Relaxed crystal structures

AgNiF5 (C2/c), relaxed in r2SCAN+U:
{"group": "C2/c", "cell": {"a": 7.085, "b": 7.498, "c": 7.485, "beta": 111.93}, "sites": [["Ag", "4a", 0, 0, 0], ["Ni", "4b", 0, 0.5, 0], ["F", "4e", 0, 0.4402, 0.25], ["F", "8f", 0.0382, 0.2488, 0.9497], ["F", "8f", 0.1996, 0.0507, 0.3823]]}

CsNi4F12 (R3), relaxed in r2SCAN+U:
{"group": "R3", "cell": {"a": 7.158, "c": 17.141}, "sites": [["Cs", "3a", 0, 0, 0.375], ["Ni", "3a", 0, 0, -0.0022], ["Ni", "9b", 0.3337, 0.1671, 0.1647], ["F", "9b", 0.2639, 0.1404, 0.0615], ["F", "9b", 0.7355, 0.86, 0.9348], ["F", "9b", 0.1417, 0.2558, 0.1855], ["F", "9b", 0.8582, 0.7441, 0.8105]]}

KNi4F12 (R-3), relaxed in r2SCAN+U:
{"group": "R-3", "cell": {"a": 10.497, "c": 6.502}, "sites": [["K", "3a", 0, 0, 0], ["Ni", "3b", 0, 0, 0.5], ["Ni", "9d", 0.5, 0, 0.5], ["F", "18f", 0.1711, 0.1253, 0.3232], ["F", "18f", 0.0201, 0.2553, 0.0635]]}

KNiF4 (R-3), relaxed in r2SCAN+U:
{"group": "R-3", "cell": {"a": 11.17, "c": 6.896}, "sites": [["K", "9e", 0.5, 0, 0], ["Ni", "9d", 0.5, 0, 0.5], ["F", "18f", 0.1888, 0.0935, 0.3225], ["F", "18f", 0.9918, 0.2484, 0.0127]]}

KNi4F12 (R3), relaxed in r2SCAN+U:
{"group": "R3", "cell": {"a": 7.112, "c": 16.958}, "sites": [["K", "3a", 0, 0, 0.363], ["Ni", "3a", 0, 0, -0.0212], ["Ni", "9b", 0.3333, 0.1666, 0.146], ["F", "9b", 0.2664, 0.1435, 0.0419], ["F", "9b", 0.7297, 0.8558, 0.9176], ["F", "9b", 0.1428, 0.2588, 0.1664], ["F", "9b", 0.8559, 0.7391, 0.7912]]}
